Relaxed structures from a DFT study of one H2O molecule in amorphous SiO2 of ordinary density, built by bond switching

They can include metastable forms, forms that only their symmetry keeps from distorting, and reference structures, such as a clean host or a free molecule. Many lattices were held, and may come from another functional. Learned potentials proposed many of the starting structures, and made any amorphous part.

A cell of the film with one added H2O (2 H, 73 O and 36 Si atoms), relaxed in r2SCAN+rVV10:
111
Lattice="11.7756 0.2864 0.1297 0.2856 11.2206 -0.2458 0.1298 -0.2514 12.2346" pbc="T T T"
O 3.21 4.22 0
Si 11.58 8.241 0.102
O 10.269 9.169 0.314
O 9.688 4.513 0.379
O 1.109 2.7 0.452
O 6.58 5.27 0.65
O 0.373 0.23 0.69
O 5.489 10.949 0.795
Si 8.861 9.708 0.927
O 3.549 1.789 1
Si 2.591 3.091 0.98
O 0.894 8.016 1.167
O 8.669 2.349 1.287
O 9.132 11.092 1.698
Si 4.66 1 1.886
O 8.215 8.714 2.017
O 5.904 1.978 2.22
Si 6.321 5.272 2.243
O 2.791 6.377 2.162
Si 0.086 0.237 2.31
H 10.157 4.455 2.314
Si 9.102 1.356 2.469
O 2.471 3.737 2.463
Si 1.441 7.216 2.451
O 4.815 4.846 2.567
O 11.565 10.339 2.73
O 10.681 1.602 2.765
O 0.339 6.097 2.819
O 6.649 6.75 2.783
O 9.25 6.48 2.931
O 7.201 4.147 3.005
Si 3.284 5.06 2.963
O 1.4 0.684 3.128
Si 8.029 7.534 3.093
H 11.348 3.991 3.226
O 10.523 4.501 3.221
O 3.996 0.528 3.285
Si 6.775 2.642 3.414
O 8.139 1.79 3.687
Si 10.689 6.498 3.719
O 1.803 8.213 3.659
O 10.681 8.191 3.973
Si 10.93 9.757 4.121
Si 2.64 0.52 4.163
O 9.561 10.536 4.511
O 3.118 5.195 4.554
O 7.919 8.055 4.607
O 2.854 10.344 4.725
O 5.906 2.583 4.778
Si 1.781 9.169 4.958
O 10.832 5.978 5.242
O 2.605 1.702 5.271
O 12.059 10.071 5.251
O 6.88 0.266 5.713
Si 8.642 10.87 5.808
Si 6.161 1.678 6.102
Si 3.179 5.205 6.161
Si 7.978 8.012 6.218
O 2.137 8.353 6.29
Si 3.244 2.111 6.709
O 3.417 3.721 6.75
O 1.773 5.751 6.739
O 4.274 6.277 6.676
O 6.563 7.48 6.75
O 8.364 9.521 6.666
O 4.727 1.447 6.826
Si 10.571 6.448 6.753
O 9.067 7.008 6.849
O 9.186 0.753 6.923
O 7.207 2.479 7.046
Si 1.425 7.257 7.239
O 11.585 7.618 7.267
Si 5.553 6.583 7.609
O 10.772 5.152 7.668
O 2.288 1.62 7.942
Si 8.47 1.859 7.862
O 6.074 5.082 8.003
O 9.377 3.073 8.375
O 2.012 7.512 8.706
Si 10.564 4.07 8.817
O 11.877 3.151 8.975
O 5.267 7.455 8.951
O 7.883 1.041 9.137
Si 1.504 2.188 9.252
Si 5.915 4.428 9.476
O 6.04 2.829 9.678
O 2.434 3.334 9.879
O 4.488 4.915 10.066
O 10.233 4.903 10.172
Si 7.123 1.805 10.339
O 7.099 5.115 10.313
Si 2.131 7.384 10.301
O 1.22 1.062 10.424
Si 5.112 8.046 10.451
O 5.662 9.564 10.603
Si 3.082 4.514 10.739
O 2.131 5.817 10.741
O 3.529 8.034 10.81
O 0.813 8.113 10.905
O 8.243 2.683 11.109
O 6.418 0.726 11.287
O 6.008 7.186 11.514
Si 9.98 5.556 11.633
O 10.734 1.953 11.709
Si 7.089 5.993 11.652
Si 6.483 10.468 11.667
O 8.64 6.479 11.765
Si 0.495 1.245 11.879
O 7.905 9.751 11.992
O 11.203 6.457 12.14
Si 9.409 2.74 12.202

A cell of the film with one added H2O (2 H, 73 O and 36 Si atoms), relaxed in r2SCAN+rVV10:
111
Lattice="11.7756 0.2864 0.1297 0.2856 11.2206 -0.2458 0.1298 -0.2514 12.2346" pbc="T T T"
O 3.248 4.198 0.002
Si 11.567 8.231 0.103
O 9.652 4.519 0.326
O 10.279 9.193 0.279
O 1.127 2.715 0.419
O 6.584 5.241 0.617
H 2.941 9.274 0.614
O 0.388 0.252 0.686
O 5.516 10.932 0.824
Si 8.881 9.693 0.934
O 3.547 1.748 0.966
Si 2.606 3.067 0.968
O 8.636 2.308 1.248
O 0.808 7.981 1.222
O 3.109 9.413 1.559
H 4.072 9.467 1.629
O 9.127 11.068 1.726
Si 4.657 1.002 1.883
O 8.312 8.645 2.018
O 5.89 1.996 2.203
Si 6.331 5.252 2.21
O 2.728 6.327 2.168
Si 0.11 0.295 2.304
Si 9.098 1.354 2.449
O 2.526 3.683 2.463
O 4.818 4.885 2.541
Si 1.4 7.177 2.48
O 10.668 1.622 2.741
O 6.699 6.727 2.736
O 11.604 10.392 2.744
O 0.25 6.064 2.833
O 7.198 4.139 2.995
Si 3.286 5.029 2.956
O 9.316 6.402 3.02
O 1.403 0.761 3.138
Si 8.079 7.471 3.092
O 4.018 0.546 3.294
Si 6.77 2.637 3.403
O 8.132 1.786 3.669
Si 10.706 6.716 3.795
O 1.686 8.079 3.782
O 10.648 8.324 4.016
Si 2.644 0.507 4.145
Si 10.951 9.891 4.142
O 3.145 5.167 4.547
O 9.564 10.626 4.515
O 7.931 8.013 4.598
O 2.861 10.291 4.64
O 5.906 2.584 4.772
Si 1.77 9.161 4.974
O 10.816 5.994 5.221
O 2.623 1.649 5.296
O 12.077 10.141 5.279
O 6.875 0.279 5.732
Si 8.636 10.89 5.82
Si 6.165 1.7 6.108
Si 3.175 5.199 6.152
Si 7.979 7.999 6.21
O 2.119 8.41 6.351
O 8.374 9.512 6.634
Si 3.246 2.103 6.72
O 1.769 5.773 6.699
O 4.265 6.278 6.673
O 6.561 7.478 6.746
O 3.391 3.719 6.755
Si 10.566 6.429 6.756
O 4.743 1.475 6.852
O 9.064 6.998 6.856
O 9.185 0.749 6.954
O 7.224 2.502 7.038
Si 1.421 7.26 7.246
O 11.577 7.601 7.271
O 10.771 5.105 7.617
Si 5.548 6.579 7.601
Si 8.462 1.861 7.877
O 2.297 1.61 7.954
O 6.061 5.074 7.991
O 9.377 3.058 8.403
O 2.001 7.466 8.724
Si 10.569 4.063 8.809
O 5.264 7.457 8.944
O 11.887 3.156 8.973
O 7.842 1.032 9.129
Si 1.508 2.185 9.255
Si 5.909 4.423 9.467
O 6.018 2.825 9.687
O 2.438 3.332 9.882
O 4.486 4.924 10.058
O 10.238 4.946 10.125
Si 7.107 1.8 10.343
O 7.101 5.116 10.286
Si 2.136 7.361 10.316
O 1.214 1.056 10.416
Si 5.121 8.036 10.447
O 5.659 9.556 10.625
Si 3.095 4.5 10.75
O 2.143 5.805 10.78
O 3.534 8.033 10.82
O 0.854 8.122 10.949
O 8.238 2.672 11.09
O 6.415 0.715 11.299
O 6.002 7.17 11.512
Si 9.969 5.554 11.604
Si 7.094 5.981 11.633
O 10.732 1.96 11.702
O 8.633 6.491 11.74
Si 6.495 10.46 11.68
Si 0.492 1.261 11.871
O 7.903 9.726 12.016
O 11.192 6.462 12.096
Si 9.399 2.744 12.196

A cell of the film with one added H2O (2 H, 73 O and 36 Si atoms), relaxed in r2SCAN+rVV10:
111
Lattice="11.7756 0.2864 0.1297 0.2856 11.2206 -0.2458 0.1298 -0.2514 12.2346" pbc="T T T"
O 3.238 4.193 -0.02
Si 11.579 8.211 0.116
O 10.28 9.156 0.314
O 1.106 2.731 0.405
O 9.621 4.5 0.361
O 0.371 0.272 0.679
O 6.573 5.284 0.651
O 5.475 10.914 0.763
O 3.515 1.731 0.924
Si 2.593 3.064 0.946
Si 8.87 9.646 0.954
O 8.607 2.242 1.205
O 0.847 7.968 1.224
Si 4.623 0.968 1.829
O 9.125 11.018 1.754
O 8.295 8.59 2.032
O 5.852 1.969 2.159
Si 6.321 5.256 2.239
O 2.716 6.295 2.17
Si 0.088 0.326 2.293
Si 9.071 1.32 2.43
O 2.529 3.658 2.451
Si 1.381 7.132 2.486
O 4.815 4.863 2.574
O 10.633 1.633 2.732
O 11.626 10.415 2.744
O 6.692 6.697 2.839
O 0.232 6.037 2.858
O 7.193 4.094 2.962
Si 3.277 5.002 2.967
O 1.393 0.784 3.113
O 9.298 6.367 3.088
O 3.98 0.521 3.244
Si 8.074 7.457 3.157
Si 6.728 2.594 3.358
O 8.094 1.758 3.639
O 1.73 8.1 3.729
Si 10.695 6.721 3.829
O 10.653 8.338 3.933
Si 2.629 0.529 4.13
Si 10.956 9.895 4.126
O 9.579 10.637 4.511
O 3.107 5.149 4.553
O 7.978 8.049 4.646
O 2.835 10.311 4.616
O 5.872 2.568 4.736
H 7.955 4.666 4.719
Si 1.781 9.149 4.958
O 2.622 1.669 5.278
O 10.847 6.085 5.285
O 12.075 10.094 5.28
O 7.922 5.084 5.591
O 6.875 0.291 5.7
Si 8.641 10.918 5.806
Si 6.14 1.69 6.077
H 7.527 4.434 6.192
Si 3.207 5.2 6.157
Si 8.008 8.035 6.263
O 2.172 8.397 6.32
O 4.333 6.263 6.626
Si 3.243 2.107 6.712
O 8.367 9.574 6.652
O 4.73 1.451 6.832
O 3.425 3.716 6.754
O 1.827 5.782 6.757
Si 10.589 6.502 6.823
O 6.59 7.538 6.811
O 9.181 0.817 6.902
O 7.19 2.529 6.997
O 9.137 7.151 6.989
Si 1.482 7.282 7.271
O 11.645 7.641 7.321
Si 5.58 6.583 7.601
O 10.798 5.169 7.672
Si 8.448 1.908 7.839
O 2.285 1.622 7.94
O 6.099 5.076 8
O 9.33 3.133 8.357
O 2.066 7.529 8.739
Si 10.556 4.082 8.811
O 11.842 3.12 8.938
O 5.237 7.419 8.954
O 7.847 1.058 9.084
Si 1.48 2.192 9.236
Si 5.907 4.419 9.473
O 6.017 2.817 9.674
O 2.378 3.362 9.865
O 4.469 4.901 10.03
O 10.246 4.908 10.167
Si 7.114 1.795 10.32
O 7.086 5.101 10.319
Si 2.158 7.394 10.335
O 1.207 1.064 10.403
Si 5.122 8.038 10.444
O 5.702 9.547 10.564
Si 3.075 4.509 10.732
O 2.151 5.829 10.776
O 3.55 8.053 10.846
O 0.839 8.11 10.948
O 8.238 2.678 11.064
O 6.453 0.693 11.275
O 6.012 7.183 11.512
Si 9.97 5.534 11.637
Si 7.094 5.993 11.647
O 10.722 1.97 11.682
O 8.641 6.483 11.748
Si 6.501 10.438 11.655
Si 0.481 1.273 11.854
O 7.899 9.701 12.036
O 11.199 6.435 12.136
Si 9.383 2.732 12.186

A cell of the film with one added H2O (2 H, 73 O and 36 Si atoms), relaxed in r2SCAN+rVV10:
111
Lattice="11.7756 0.2864 0.1297 0.2856 11.2206 -0.2458 0.1298 -0.2514 12.2346" pbc="T T T"
O 3.225 4.213 0
Si 11.584 8.266 0.068
O 9.668 4.542 0.322
O 10.292 9.227 0.271
O 1.122 2.708 0.431
O 6.574 5.263 0.634
O 0.364 0.252 0.692
O 5.504 10.926 0.815
Si 8.889 9.707 0.936
O 3.55 1.756 0.961
Si 2.603 3.071 0.966
O 0.865 8.022 1.167
O 8.643 2.35 1.271
O 9.1 11.092 1.717
Si 4.654 0.992 1.875
O 8.335 8.641 2.007
O 5.88 1.988 2.215
Si 6.317 5.268 2.225
O 2.7 6.318 2.157
Si 0.078 0.285 2.307
Si 1.37 7.173 2.434
Si 9.083 1.373 2.459
O 2.52 3.679 2.466
O 4.802 4.903 2.556
O 11.561 10.379 2.736
O 10.655 1.622 2.766
O 0.194 6.098 2.763
O 6.682 6.742 2.757
O 7.168 4.144 3.016
Si 3.268 5.032 2.962
O 1.396 0.697 3.132
O 9.272 6.41 3.099
Si 8.053 7.502 3.108
O 3.993 0.529 3.274
Si 6.751 2.638 3.417
O 8.117 1.792 3.683
O 1.698 8.136 3.686
Si 10.694 6.715 3.809
O 10.646 8.318 4.062
Si 2.64 0.496 4.152
Si 10.944 9.888 4.155
O 3.106 5.182 4.55
O 9.564 10.627 4.537
O 7.878 8.123 4.58
O 2.878 10.276 4.644
O 5.89 2.561 4.787
Si 1.776 9.147 4.944
O 0.318 9.858 5.136
O 10.916 5.963 5.205
O 2.606 1.636 5.298
O 6.871 0.255 5.754
Si 8.636 10.881 5.843
Si 6.152 1.676 6.122
Si 3.18 5.188 6.157
Si 7.971 8.003 6.188
O 2.117 8.344 6.287
Si 3.239 2.09 6.722
O 3.412 3.701 6.735
O 1.78 5.737 6.745
O 4.283 6.257 6.663
Si 10.581 6.409 6.727
O 9.078 6.968 6.713
O 6.567 7.463 6.728
O 8.397 9.501 6.675
O 4.727 1.44 6.856
O 9.181 0.743 6.978
O 7.208 2.48 7.054
Si 1.421 7.239 7.241
O 11.577 7.582 7.264
O 10.742 5.091 7.603
Si 5.561 6.572 7.601
Si 8.451 1.858 7.896
O 2.282 1.619 7.957
O 6.075 5.07 8.003
O 9.356 3.062 8.422
O 2.012 7.502 8.702
Si 10.551 4.071 8.814
H 8.736 9.03 8.813
O 5.257 7.456 8.927
O 11.867 3.158 8.974
O 7.846 1.021 9.152
Si 1.493 2.197 9.259
O 8.593 8.284 9.415
Si 5.915 4.422 9.479
O 6.023 2.821 9.692
O 2.417 3.35 9.882
O 4.486 4.916 10.059
O 10.238 4.963 10.125
O 7.105 5.101 10.311
Si 2.15 7.394 10.297
H 8.533 8.679 10.298
O 1.204 1.065 10.42
Si 7.109 1.804 10.361
Si 5.13 8.046 10.427
O 5.679 9.566 10.598
Si 3.084 4.519 10.744
O 2.146 5.833 10.76
O 3.547 8.051 10.791
O 0.845 8.147 10.9
O 8.239 2.678 11.105
O 6.425 0.72 11.321
O 6.005 7.18 11.5
Si 9.97 5.583 11.599
Si 7.091 5.992 11.639
O 10.723 1.966 11.712
Si 6.484 10.457 11.68
O 8.628 6.503 11.771
Si 0.484 1.263 11.876
O 7.909 9.718 12.003
O 11.191 6.497 12.094
Si 9.402 2.769 12.206

A cell of the film with one added H2O (2 H, 73 O and 36 Si atoms), relaxed in r2SCAN+rVV10:
111
Lattice="11.7756 0.2864 0.1297 0.2856 11.2206 -0.2458 0.1298 -0.2514 12.2346" pbc="T T T"
O 3.227 4.245 -0.027
Si 11.598 8.291 0.06
O 9.666 4.576 0.303
O 10.32 9.259 0.272
O 1.205 2.636 0.384
O 6.625 5.202 0.605
O 0.242 0.251 0.668
O 5.538 10.917 0.823
Si 2.65 3.084 0.948
Si 8.911 9.755 0.923
O 3.694 1.868 1.004
O 0.896 8.037 1.146
O 8.723 2.399 1.317
O 9.137 11.133 1.723
Si 4.728 1 1.88
O 8.353 8.69 1.999
O 2.735 6.36 2.145
O 5.993 1.941 2.241
Si 6.34 5.259 2.193
Si 0.084 0.282 2.293
O 2.493 3.73 2.429
Si 1.397 7.201 2.424
Si 9.132 1.402 2.499
O 4.817 4.899 2.502
O 6.703 6.753 2.67
O 11.578 10.374 2.73
O 10.699 1.629 2.842
O 0.226 6.124 2.765
Si 3.287 5.052 2.926
O 7.188 4.168 3.027
O 9.304 6.437 3.009
O 1.451 0.67 3.051
Si 8.069 7.512 3.053
O 4.043 0.541 3.273
Si 6.804 2.655 3.44
O 8.182 1.84 3.731
O 1.715 8.167 3.672
Si 10.698 6.736 3.773
Si 2.667 0.507 4.109
O 10.653 8.33 4.067
Si 10.949 9.903 4.149
O 3.152 5.194 4.518
O 9.569 10.642 4.525
O 7.891 8.064 4.552
O 2.894 10.303 4.633
O 5.915 2.608 4.795
Si 1.787 9.18 4.929
O 0.326 9.882 5.127
O 2.601 1.661 5.245
O 10.85 5.97 5.173
O 6.868 0.287 5.724
Si 8.628 10.902 5.822
Si 6.151 1.699 6.118
Si 3.18 5.195 6.124
Si 7.964 8.015 6.163
O 2.129 8.372 6.27
O 8.356 9.518 6.622
Si 3.223 2.099 6.678
O 3.389 3.71 6.713
O 1.77 5.755 6.678
O 4.27 6.261 6.666
Si 10.564 6.431 6.697
O 6.562 7.461 6.707
O 4.712 1.456 6.826
O 9.069 7.011 6.761
O 9.173 0.757 6.965
O 7.197 2.481 7.078
Si 1.422 7.251 7.194
O 11.579 7.597 7.218
O 10.722 5.117 7.575
Si 5.568 6.555 7.577
O 2.256 1.613 7.903
Si 8.454 1.862 7.902
O 6.086 5.052 7.965
O 9.361 3.073 8.42
O 2.008 7.499 8.663
Si 10.546 4.1 8.789
O 11.886 3.224 8.927
O 5.305 7.427 8.925
O 7.875 1.032 9.168
Si 1.476 2.202 9.206
Si 5.922 4.408 9.445
O 6.034 2.815 9.686
O 2.45 3.292 9.866
O 4.486 4.906 10.009
O 10.243 5.003 10.098
O 1.129 1.055 10.333
O 7.112 5.105 10.268
Si 2.142 7.354 10.253
Si 7.111 1.796 10.37
Si 5.152 7.998 10.429
H 2.86 10.892 10.508
O 5.727 9.498 10.606
Si 3.092 4.493 10.702
O 2.126 5.792 10.683
O 3.551 8.001 10.762
O 0.869 8.141 10.88
O 8.221 2.666 11.15
O 6.388 0.706 11.289
O 3.193 10.751 11.404
O 5.979 7.114 11.517
H 3.182 9.79 11.518
Si 9.977 5.607 11.581
Si 7.103 5.958 11.624
O 10.749 2.036 11.68
O 8.625 6.52 11.716
Si 6.494 10.447 11.674
Si 0.487 1.243 11.842
O 7.937 9.766 12.002
O 11.193 6.526 12.078
Si 9.419 2.791 12.213

A cell of the film with one added H2O (2 H, 73 O and 36 Si atoms), relaxed in r2SCAN+rVV10:
111
Lattice="11.7756 0.2864 0.1297 0.2856 11.2206 -0.2458 0.1298 -0.2514 12.2346" pbc="T T T"
O 3.199 4.166 -0.014
Si 11.567 8.228 0.115
O 10.276 9.181 0.321
O 1.092 2.674 0.439
O 9.653 4.518 0.382
O 0.333 0.216 0.712
O 6.583 5.221 0.674
O 5.466 10.897 0.798
O 3.512 1.721 0.978
Si 2.575 3.039 0.966
Si 8.867 9.656 0.972
O 0.838 7.981 1.22
O 8.595 2.329 1.308
O 9.078 11.059 1.727
Si 4.623 0.954 1.871
O 8.335 8.613 2.082
O 5.847 1.95 2.224
O 2.701 6.311 2.182
Si 0.044 0.261 2.325
Si 6.311 5.226 2.263
Si 9.044 1.335 2.482
O 2.498 3.667 2.46
Si 1.37 7.153 2.489
O 4.788 4.875 2.567
O 10.616 1.594 2.785
O 6.689 6.695 2.799
O 11.539 10.355 2.765
O 0.222 6.059 2.859
Si 3.254 5.008 2.97
O 1.365 0.684 3.14
O 7.138 4.094 3.066
O 9.294 6.364 3.098
Si 8.066 7.445 3.153
O 3.966 0.476 3.269
Si 6.707 2.584 3.44
O 8.072 1.736 3.71
O 1.705 8.132 3.727
Si 10.689 6.686 3.854
Si 2.615 0.492 4.15
O 10.642 8.29 4.089
Si 10.916 9.865 4.18
O 3.096 5.159 4.56
O 9.528 10.595 4.552
O 7.919 8.003 4.653
O 2.843 10.297 4.687
O 5.823 2.501 4.799
Si 1.756 9.153 4.98
O 2.603 1.667 5.26
O 10.838 5.953 5.27
O 12.062 10.127 5.295
O 6.818 0.217 5.787
Si 8.603 10.87 5.859
Si 6.09 1.635 6.144
Si 3.178 5.184 6.166
Si 7.985 7.981 6.264
O 2.118 8.369 6.331
Si 3.179 2.096 6.712
O 3.404 3.698 6.749
O 4.291 6.246 6.67
O 8.38 9.495 6.692
O 1.786 5.753 6.753
Si 10.58 6.407 6.801
O 6.574 7.458 6.809
O 4.659 1.408 6.896
O 9.077 6.975 6.89
O 9.14 0.769 6.953
O 7.131 2.455 7.072
Si 1.428 7.248 7.269
O 11.586 7.592 7.292
Si 5.554 6.538 7.634
O 10.804 5.102 7.683
O 2.163 1.633 7.894
Si 8.412 1.871 7.888
O 6.07 5.034 8.019
O 9.285 3.117 8.374
O 2.009 7.497 8.738
Si 10.523 4.041 8.844
O 11.779 3.059 9.018
O 5.249 7.4 8.981
H 4.397 0.721 9.138
O 7.863 1.028 9.162
Si 1.446 2.142 9.269
Si 5.891 4.38 9.494
O 6.034 2.786 9.718
O 2.303 3.358 9.868
O 3.894 0.8 9.962
O 4.44 4.849 10.031
H 3.629 -0.104 10.181
O 10.199 4.921 10.166
O 7.054 5.094 10.336
Si 2.136 7.376 10.334
O 1.137 1.013 10.431
Si 7.13 1.781 10.391
Si 5.113 8.008 10.475
O 5.686 9.525 10.602
Si 3.041 4.474 10.736
O 2.146 5.819 10.79
O 3.528 8.057 10.824
O 0.831 8.118 10.948
O 8.235 2.691 11.128
O 6.523 0.666 11.362
Si 9.952 5.544 11.642
O 5.969 7.141 11.559
Si 7.069 5.959 11.68
Si 6.498 10.414 11.698
O 10.684 1.933 11.763
O 8.609 6.472 11.776
Si 0.446 1.227 11.894
O 11.179 6.459 12.122
O 7.872 9.63 12.063
Si 9.376 2.749 12.254

A cell of the film with one added H2O (2 H, 73 O and 36 Si atoms), relaxed in r2SCAN+rVV10:
111
Lattice="11.4902 0.0023 0.0494 0.0017 11.7105 0.0344 0.0495 0.0341 11.5699" pbc="T T T"
O 4.897 4.237 0.24
O 2.472 5.805 0.186
Si 6.087 7.64 0.237
O 0.679 7.672 0.241
Si 1.216 2.097 0.354
Si 4.286 2.727 0.384
O 2.701 2.713 0.633
O 1.243 0.544 0.815
Si 8.106 4.194 1.145
O 7.189 8.383 1.114
O 0.154 3.014 1.168
Si 1.478 6.612 1.201
O 5.12 6.753 1.206
Si 6.758 1.538 1.454
Si 5.31 5.174 1.507
O 5.206 2.066 1.583
O 7.904 2.663 1.575
O 9.572 4.693 1.563
O 6.894 5.021 1.849
O 0.52 5.53 1.928
Si 11.04 4.249 2.087
O 9.445 9.068 2.078
O 2.43 7.383 2.25
Si 1.236 11.532 2.295
O 2.225 10.256 2.421
Si 7.939 8.665 2.496
O 11.202 11.03 2.61
O 7.077 0.559 2.669
O 4.33 4.74 2.687
H 4.427 7.951 2.744
O 0.418 8.505 2.847
Si 10.699 9.526 2.987
Si 2.062 8.753 3.101
O 4.094 8.755 3.185
O 1.687 0.994 3.281
O 7.201 9.818 3.341
O 7.838 7.378 3.477
O 10.851 3.793 3.636
H 4.53 8.913 4.044
Si 7.213 11.295 3.971
O 3.37 2.823 4.237
Si 4.173 4.215 4.194
O 10.157 9.56 4.506
Si 2.452 1.547 4.579
O 8.341 3.73 4.577
O 1.996 8.82 4.749
O 5.665 4.01 4.777
Si 9.919 3.588 4.946
O 3.328 5.385 4.91
O 5.906 11.457 4.901
O 8.554 11.564 4.853
Si 8.196 7.14 5.033
O 9.796 6.861 5.066
O 3.357 0.355 5.177
Si 7.096 4.3 5.455
Si 9.849 10.782 5.493
O 10.159 2.164 5.632
O 7.329 5.896 5.605
O 0.865 6.239 5.647
O 1.338 1.989 5.663
O 4.211 9.592 5.735
O 11.206 11.622 5.745
Si 4.578 11.192 5.757
O 7.794 8.402 5.971
O 10.354 4.605 6.129
Si 2.384 5.903 6.106
Si 10.801 6.152 6.117
Si 2.801 8.837 6.144
Si 11.425 1.412 6.272
O 3.039 7.302 6.632
O 7.102 3.57 6.898
O 9.529 10.145 6.938
O 2.352 4.71 7.19
Si 8.23 9.261 7.279
O 4.808 11.52 7.324
O 2.082 9.642 7.359
O 10.552 6.813 7.57
O 7.109 10.344 7.64
O 4.603 3.367 7.678
O 11.444 1.515 7.892
Si 6.143 3.373 8.18
Si 3.108 3.694 8.199
O 2.401 2.262 8.323
Si 5.677 10.57 8.308
O 8.548 8.296 8.522
O 5.053 9.082 8.507
Si 9.498 7.014 8.779
Si 1.168 1.413 8.924
O 8.557 5.725 8.94
Si 1.75 9.974 8.925
O 6.61 2.022 8.961
O 1.547 11.557 9.102
O 6.237 4.637 9.177
O 1.363 6.593 9.531
O 0.479 9.119 9.465
O 3.069 4.476 9.618
O 3.923 6.982 9.741
O 5.747 11.341 9.714
Si 4.261 8.563 9.819
O 2.949 9.492 9.914
Si 7.397 5.371 10.004
O 10.324 7.219 10.144
Si 6.008 1.134 10.184
Si 2.732 5.957 10.157
Si 0.367 7.688 10.234
O 0.823 2.081 10.36
O 4.629 1.892 10.614
O 6.837 6.712 10.712
O 8.003 4.371 11.113
O 5.202 8.783 11.112
O 6.936 0.985 11.508

A cell of the film with one added H2O (2 H, 73 O and 36 Si atoms), relaxed in r2SCAN+rVV10:
111
Lattice="11.4902 0.0023 0.0494 0.0017 11.7105 0.0344 0.0495 0.0341 11.5699" pbc="T T T"
O 4.922 4.202 0.216
O 2.562 5.839 0.204
Si 6.064 7.605 0.227
O 0.738 7.674 0.251
Si 1.257 2.078 0.354
Si 4.33 2.689 0.391
H 4.956 10.325 0.515
O 2.74 2.678 0.644
O 1.268 0.521 0.829
Si 8.14 4.187 1.145
O 5.094 6.689 1.128
O 0.199 3.007 1.169
Si 1.546 6.613 1.208
O 7.077 8.41 1.155
O 4.767 11.001 1.187
Si 6.797 1.517 1.452
Si 5.326 5.138 1.485
O 5.27 2.095 1.6
O 7.95 2.653 1.557
O 9.613 4.694 1.559
H 3.985 10.667 1.651
O 6.915 5.009 1.84
O 0.587 5.52 1.924
Si 11.079 4.247 2.085
O 9.267 9.26 2.06
O 2.402 7.47 2.311
Si 1.218 11.537 2.313
Si 7.807 8.729 2.535
O 2.154 10.189 2.461
O 11.175 11.065 2.61
O 7.164 0.573 2.684
O 4.34 4.705 2.664
O 0.175 8.488 2.811
Si 10.534 9.618 2.969
Si 1.747 8.724 3.104
O 1.707 0.965 3.3
O 7.064 9.832 3.434
O 7.869 7.427 3.494
O 10.874 3.797 3.636
Si 7.15 11.333 4.005
O 3.386 2.804 4.232
Si 4.183 4.203 4.177
O 10.086 9.617 4.509
Si 2.438 1.565 4.604
O 8.348 3.761 4.558
O 1.979 8.767 4.695
O 5.668 4.026 4.781
Si 9.921 3.609 4.938
O 3.306 5.355 4.881
O 5.834 11.589 4.897
O 8.48 11.573 4.927
Si 8.211 7.161 5.049
O 9.815 6.886 5.084
O 3.286 0.378 5.275
Si 7.103 4.315 5.452
Si 9.804 10.824 5.527
O 1.291 2.05 5.633
O 10.124 2.188 5.646
O 7.345 5.91 5.604
O 0.878 6.239 5.656
O 4.172 9.623 5.677
O 11.175 11.657 5.727
Si 4.541 11.207 5.764
O 7.826 8.402 6.018
O 10.361 4.62 6.126
Si 2.404 5.894 6.095
Si 10.814 6.163 6.13
Si 2.816 8.827 6.086
Si 11.401 1.444 6.27
O 3.07 7.3 6.584
O 7.116 3.572 6.891
O 9.565 10.154 6.971
O 2.391 4.724 7.206
Si 8.266 9.268 7.315
O 2.043 9.604 7.296
O 4.81 11.491 7.337
O 10.583 6.82 7.587
O 4.625 3.361 7.695
O 7.15 10.363 7.655
O 11.45 1.517 7.891
Si 6.171 3.358 8.184
Si 3.128 3.683 8.206
O 2.411 2.251 8.297
Si 5.706 10.558 8.304
O 5.113 9.049 8.466
O 8.597 8.317 8.566
Si 9.531 7.018 8.8
Si 1.188 1.392 8.908
O 8.581 5.733 8.931
Si 1.753 9.945 8.867
O 6.625 1.994 8.95
O 1.558 11.53 9.055
O 6.276 4.621 9.185
O 0.5 9.093 9.457
O 3.068 4.437 9.642
O 1.393 6.564 9.559
O 3.958 6.935 9.674
Si 4.282 8.517 9.742
O 5.771 11.308 9.725
O 2.973 9.451 9.826
Si 7.43 5.374 10.004
Si 6.036 1.109 10.189
Si 2.773 5.932 10.16
O 10.361 7.193 10.171
Si 0.403 7.671 10.245
O 0.866 2.041 10.36
O 4.656 1.864 10.613
O 6.883 6.731 10.702
O 8.05 4.387 11.113
O 5.183 8.747 11.068
O 6.989 0.987 11.495
